Relaxed point defects in CaCu4P2 (P42/mnm)

Each is one defect in a periodic cell, named by the atoms that it adds and removes. Nearby atoms may have rearranged, and its site needn't be the most stable one. Unless it was free, the lattice is the bulk crystal's, which may come from another functional.

One interstitial Ne atom (Ca4Cu16NeP8), relaxed in r2SCAN with the lattice free:
29
Lattice="-0.0017 0.0018 7.6449 7.343 -0.1444 19.1138 -0.1504 7.3419 -19.1132" pbc="T T T"
P 1.465 5.697 -9.602
Cu 1.08 4.25 -7.695
Cu 2.91 6.074 -7.7
P 1.645 5.565 -5.778
Cu 1.082 4.252 -3.86
Cu 2.913 6.079 -3.858
Cu 0.474 2.538 -1.954
Cu 4.489 6.708 -1.95
P 1.956 2.027 -0.086
P 5.147 5.223 -0.092
Cu 0.562 2.484 1.869
Ca 3.551 3.623 1.869
Cu 4.65 6.614 1.863
P 1.955 2.027 3.823
P 5.148 5.224 3.829
Cu 2.468 0.546 5.692
Ca 3.547 3.622 5.691
Cu 6.633 4.565 5.692
Ne 6.989 7.066 5.69
Cu 2.413 0.633 9.509
Cu 6.54 4.729 9.511
Cu 4.182 1.159 11.434
Cu 6.005 2.99 11.434
P 5.627 1.541 13.337
Cu 4.183 1.155 15.241
Cu 6.004 2.99 15.239
P 5.493 1.723 17.16
Ca 7.302 -0.112 19.348
Ca 7.305 -0.115 22.613
